Relaxed structures from a DFT study of CHOH adsorbed on Ir(211)

They can include metastable forms and reference structures, such as a clean host or a free molecule. Learned potentials proposed many of the starting structures, and made any amorphous part.

A slab (CH2Ir72O), relaxed in rev-vdW-DF2 with the first 36 atoms held:
76
Lattice="10.5678 0 0 -2.1136 10.3543 0 0 0 25" pbc="T T F"
Ir 9.511 0.863 6
Ir 7.397 2.589 6
Ir 5.284 4.314 6
Ir 3.17 6.04 6
Ir 1.057 7.766 6
Ir -1.057 9.492 6
Ir 3.523 0 6.788
Ir 1.409 1.726 6.788
Ir -0.705 3.451 6.788
Ir 7.75 5.177 6.788
Ir 5.636 6.903 6.788
Ir 3.523 8.629 6.788
Ir 5.988 0.863 7.575
Ir 3.875 2.589 7.575
Ir 1.761 4.314 7.575
Ir -0.352 6.04 7.575
Ir 8.102 7.766 7.575
Ir 5.988 9.492 7.575
Ir 0 0 8.363
Ir 8.454 1.726 8.363
Ir 6.341 3.451 8.363
Ir 4.227 5.177 8.363
Ir 2.114 6.903 8.363
Ir 0 8.629 8.363
Ir 2.466 0.863 9.151
Ir 0.352 2.589 9.151
Ir 8.806 4.314 9.151
Ir 6.693 6.04 9.151
Ir 4.579 7.766 9.151
Ir 2.466 9.492 9.151
Ir 7.045 0 9.938
Ir 4.932 1.726 9.938
Ir 2.818 3.451 9.938
Ir 0.705 5.177 9.938
Ir -1.409 6.903 9.938
Ir 7.045 8.629 9.938
Ir 9.496 0.845 10.72
Ir 7.382 2.569 10.718
Ir 5.273 4.296 10.716
Ir 3.155 6.021 10.718
Ir 1.041 7.751 10.716
Ir -1.072 9.472 10.718
Ir 1.392 1.699 11.456
Ir 9.84 3.429 11.456
Ir 7.731 5.15 11.457
Ir 5.615 6.873 11.458
Ir 3.498 8.602 11.459
Ir 1.386 10.331 11.457
Ir 5.99 0.869 12.258
Ir 3.884 2.603 12.254
Ir 1.768 4.322 12.254
Ir -0.34 6.052 12.254
Ir 8.107 7.768 12.258
Ir 5.993 9.498 12.255
Ir 6.338 3.45 13.143
Ir 4.231 5.176 13.134
Ir 2.111 6.906 13.135
Ir -0.001 8.626 13.143
Ir 8.451 1.726 13.153
Ir -2.113 10.351 13.153
Ir 2.453 0.85 13.782
Ir 0.324 2.554 13.763
Ir 8.796 4.299 13.782
Ir 6.685 6.026 13.78
Ir 4.574 7.76 13.781
Ir 2.453 9.481 13.78
Ir 4.866 1.656 14.499
Ir 9.104 6.824 14.499
Ir 6.99 8.554 14.501
Ir 4.869 10.285 14.501
Ir 2.729 3.391 14.558
Ir 0.663 5.079 14.558
H 3.274 6.158 15.767
C 2.069 4.689 16.061
O 2.874 5.673 16.53
H 1.633 4.157 16.924

A slab (CH2Ir72O), relaxed in rev-vdW-DF2 with the first 36 atoms held:
76
Lattice="10.5678 0 0 -2.1136 10.3543 0 0 0 25" pbc="T T F"
Ir 9.511 0.863 6
Ir 7.397 2.589 6
Ir 5.284 4.314 6
Ir 3.17 6.04 6
Ir 1.057 7.766 6
Ir -1.057 9.492 6
Ir 3.523 0 6.788
Ir 1.409 1.726 6.788
Ir -0.705 3.451 6.788
Ir 7.75 5.177 6.788
Ir 5.636 6.903 6.788
Ir 3.523 8.629 6.788
Ir 5.988 0.863 7.575
Ir 3.875 2.589 7.575
Ir 1.761 4.314 7.575
Ir -0.352 6.04 7.575
Ir 8.102 7.766 7.575
Ir 5.988 9.492 7.575
Ir 0 0 8.363
Ir 8.454 1.726 8.363
Ir 6.341 3.451 8.363
Ir 4.227 5.177 8.363
Ir 2.114 6.903 8.363
Ir 0 8.629 8.363
Ir 2.466 0.863 9.151
Ir 0.352 2.589 9.151
Ir 8.806 4.314 9.151
Ir 6.693 6.04 9.151
Ir 4.579 7.766 9.151
Ir 2.466 9.492 9.151
Ir 7.045 0 9.938
Ir 4.932 1.726 9.938
Ir 2.818 3.451 9.938
Ir 0.705 5.177 9.938
Ir -1.409 6.903 9.938
Ir 7.045 8.629 9.938
Ir 9.495 0.847 10.716
Ir 7.382 2.568 10.719
Ir 5.268 4.295 10.721
Ir 3.154 6.021 10.719
Ir 1.045 7.747 10.716
Ir -1.071 9.474 10.718
Ir 1.385 1.701 11.458
Ir 9.84 3.428 11.456
Ir 7.732 5.15 11.455
Ir 5.613 6.88 11.455
Ir 3.504 8.601 11.456
Ir 1.389 10.326 11.458
Ir 5.994 0.865 12.258
Ir 3.878 2.593 12.255
Ir 1.762 4.32 12.258
Ir -0.346 6.054 12.257
Ir 8.108 7.773 12.255
Ir 6.001 9.5 12.257
Ir -0.001 0.004 13.131
Ir 8.452 1.721 13.144
Ir 2.11 6.899 13.144
Ir 0.004 8.629 13.131
Ir 6.341 3.448 13.155
Ir 4.224 5.177 13.155
Ir 2.458 0.853 13.777
Ir 0.34 2.577 13.78
Ir 8.794 4.29 13.781
Ir 6.665 6.006 13.763
Ir 4.558 7.749 13.781
Ir 2.457 9.478 13.78
Ir 4.875 1.651 14.501
Ir 2.757 3.381 14.501
Ir 0.637 5.105 14.499
Ir 9.082 6.849 14.55
Ir 7.007 8.542 14.55
Ir 4.874 10.274 14.499
C 8.449 8.191 16.013
H -1.436 9.027 16.226
H 7.411 6.919 17.018
O 8.019 7.665 17.2

A slab (CH2Ir72O), relaxed in rev-vdW-DF2 with the first 36 atoms held:
76
Lattice="10.5678 0 0 -2.1136 10.3543 0 0 0 25" pbc="T T F"
Ir 9.511 0.863 6
Ir 7.397 2.589 6
Ir 5.284 4.314 6
Ir 3.17 6.04 6
Ir 1.057 7.766 6
Ir -1.057 9.492 6
Ir 3.523 0 6.788
Ir 1.409 1.726 6.788
Ir -0.705 3.451 6.788
Ir 7.75 5.177 6.788
Ir 5.636 6.903 6.788
Ir 3.523 8.629 6.788
Ir 5.988 0.863 7.575
Ir 3.875 2.589 7.575
Ir 1.761 4.314 7.575
Ir -0.352 6.04 7.575
Ir 8.102 7.766 7.575
Ir 5.988 9.492 7.575
Ir 0 0 8.363
Ir 8.454 1.726 8.363
Ir 6.341 3.451 8.363
Ir 4.227 5.177 8.363
Ir 2.114 6.903 8.363
Ir 0 8.629 8.363
Ir 2.466 0.863 9.151
Ir 0.352 2.589 9.151
Ir 8.806 4.314 9.151
Ir 6.693 6.04 9.151
Ir 4.579 7.766 9.151
Ir 2.466 9.492 9.151
Ir 7.045 0 9.938
Ir 4.932 1.726 9.938
Ir 2.818 3.451 9.938
Ir 0.705 5.177 9.938
Ir -1.409 6.903 9.938
Ir 7.045 8.629 9.938
Ir 9.495 0.844 10.721
Ir 7.381 2.569 10.719
Ir 5.272 4.295 10.716
Ir 3.156 6.022 10.718
Ir 1.041 7.75 10.716
Ir -1.072 9.471 10.719
Ir 1.391 1.699 11.455
Ir 9.84 3.428 11.455
Ir 7.731 5.149 11.456
Ir 5.617 6.874 11.458
Ir 3.498 8.603 11.458
Ir 1.386 10.331 11.456
Ir 5.989 0.869 12.258
Ir 3.881 2.602 12.257
Ir 1.767 4.322 12.254
Ir -0.34 6.049 12.257
Ir 8.108 7.768 12.258
Ir 5.992 9.496 12.255
Ir 6.337 3.448 13.143
Ir 4.231 5.177 13.131
Ir 2.113 6.907 13.131
Ir -0.002 8.624 13.143
Ir 8.451 1.726 13.156
Ir -2.113 10.351 13.155
Ir 2.454 0.839 13.781
Ir 0.325 2.555 13.763
Ir 8.786 4.298 13.781
Ir 6.684 6.026 13.78
Ir 4.571 7.756 13.777
Ir 2.454 9.48 13.78
Ir 4.864 1.654 14.499
Ir 2.741 3.397 14.549
Ir 0.667 5.091 14.549
Ir 9.102 6.823 14.499
Ir 6.988 8.554 14.5
Ir 4.871 10.284 14.5
C 2.11 4.741 16.012
H 2.793 5.577 16.222
H 1.072 3.472 17.023
O 1.683 4.216 17.201

A slab (CH2Ir72O), relaxed in rev-vdW-DF2 with the first 36 atoms held:
76
Lattice="10.5678 0 0 -2.1136 10.3543 0 0 0 25" pbc="T T F"
Ir 9.511 0.863 6
Ir 7.397 2.589 6
Ir 5.284 4.314 6
Ir 3.17 6.04 6
Ir 1.057 7.766 6
Ir -1.057 9.492 6
Ir 3.523 0 6.788
Ir 1.409 1.726 6.788
Ir -0.705 3.451 6.788
Ir 7.75 5.177 6.788
Ir 5.636 6.903 6.788
Ir 3.523 8.629 6.788
Ir 5.988 0.863 7.575
Ir 3.875 2.589 7.575
Ir 1.761 4.314 7.575
Ir -0.352 6.04 7.575
Ir 8.102 7.766 7.575
Ir 5.988 9.492 7.575
Ir 0 0 8.363
Ir 8.454 1.726 8.363
Ir 6.341 3.451 8.363
Ir 4.227 5.177 8.363
Ir 2.114 6.903 8.363
Ir 0 8.629 8.363
Ir 2.466 0.863 9.151
Ir 0.352 2.589 9.151
Ir 8.806 4.314 9.151
Ir 6.693 6.04 9.151
Ir 4.579 7.766 9.151
Ir 2.466 9.492 9.151
Ir 7.045 0 9.938
Ir 4.932 1.726 9.938
Ir 2.818 3.451 9.938
Ir 0.705 5.177 9.938
Ir -1.409 6.903 9.938
Ir 7.045 8.629 9.938
Ir 9.494 0.844 10.719
Ir 7.385 2.57 10.716
Ir 5.269 4.297 10.719
Ir 3.154 6.024 10.716
Ir 1.041 7.746 10.719
Ir -1.072 9.472 10.721
Ir 1.386 1.702 11.455
Ir 9.845 3.424 11.456
Ir 7.73 5.148 11.458
Ir 5.612 6.878 11.458
Ir 3.499 8.605 11.456
Ir 1.391 10.327 11.455
Ir 5.994 0.876 12.257
Ir 3.881 2.595 12.255
Ir 1.774 4.323 12.257
Ir -0.346 6.042 12.258
Ir 8.105 7.77 12.255
Ir 5.989 9.498 12.258
Ir 8.45 1.722 13.144
Ir 6.344 3.451 13.132
Ir 4.226 5.18 13.132
Ir 2.111 6.899 13.144
Ir 10.564 0 13.156
Ir 0 8.625 13.155
Ir 2.438 0.829 13.763
Ir 0.331 2.571 13.781
Ir 8.797 4.301 13.78
Ir 6.685 6.03 13.777
Ir 4.568 7.754 13.779
Ir 2.454 9.468 13.781
Ir 4.853 1.67 14.55
Ir 0.647 5.096 14.499
Ir 9.102 6.829 14.501
Ir 6.984 8.558 14.501
Ir 4.865 10.282 14.5
Ir 2.779 3.364 14.55
C 4.212 3.002 16.02
H 4.894 3.837 16.238
H 3.17 1.726 17.014
O 3.777 2.47 17.202
